Relaxed structures from a DFT study of perovskite SrTiO3 with 1 La for Sr and 1 Al for Ti in 4 formula units; lowest arrangement found, (001) film at -2% biaxial strain

They can include metastable forms, forms that only their symmetry keeps from distorting, and reference structures, such as a clean host or a free molecule. Many lattices were held, and may come from another functional. Learned potentials proposed many of the starting structures, and made any amorphous part.

A crystal, started in the perovskite structure (AlLaSr3Ti3O12), relaxed in PBEsol while clamped as a (001) film:
{"group": "P2", "cell": {"a": 5.349, "b": 7.877, "c": 5.349, "beta": 90.0}, "sites": [["Al", "1d", 0.5, 0.7516, 0.5], ["La", "1b", 0, 0.5134, 0.5], ["O", "1a", 0, 0.0027, 0], ["O", "1a", 0, 0.5006, 0], ["O", "1d", 0.5, 0.0017, 0.5], ["O", "1d", 0.5, 0.5013, 0.5], ["O", "2e", 0.1976, 0.2592, 0.3012], ["O", "2e", 0.2344, 0.7459, 0.7281], ["O", "2e", 0.2658, 0.7488, 0.2395], ["O", "2e", 0.2959, 0.2514, 0.7975], ["Sr", "1b", 0, 0.9937, 0.5], ["Sr", "1c", 0.5, 0.51, 0], ["Sr", "1c", 0.5, 0.9904, 0], ["Ti", "1a", 0, 0.2503, 0], ["Ti", "1a", 0, 0.7544, 0], ["Ti", "1d", 0.5, 0.2474, 0.5]]}

A crystal, started in the perovskite structure (AlLaSr3Ti3O12), relaxed in r2SCAN+rVV10 while clamped as a (001) film:
{"group": "P2", "cell": {"a": 5.357, "b": 7.887, "c": 5.357, "beta": 90.0}, "sites": [["Al", "1d", 0.5, 0.7519, 0.5], ["La", "1b", 0, 0.5133, 0.5], ["O", "1a", 0, 0.0026, 0], ["O", "1a", 0, 0.5008, 0], ["O", "1d", 0.5, 0.0014, 0.5], ["O", "1d", 0.5, 0.5019, 0.5], ["O", "2e", 0.2008, 0.2583, 0.298], ["O", "2e", 0.2391, 0.7467, 0.7323], ["O", "2e", 0.2622, 0.7491, 0.2439], ["O", "2e", 0.2931, 0.2518, 0.7946], ["Sr", "1b", 0, 0.9932, 0.5], ["Sr", "1c", 0.5, 0.5102, 0], ["Sr", "1c", 0.5, 0.9901, 0], ["Ti", "1a", 0, 0.2497, 0], ["Ti", "1a", 0, 0.7544, 0], ["Ti", "1d", 0.5, 0.2468, 0.5]]}
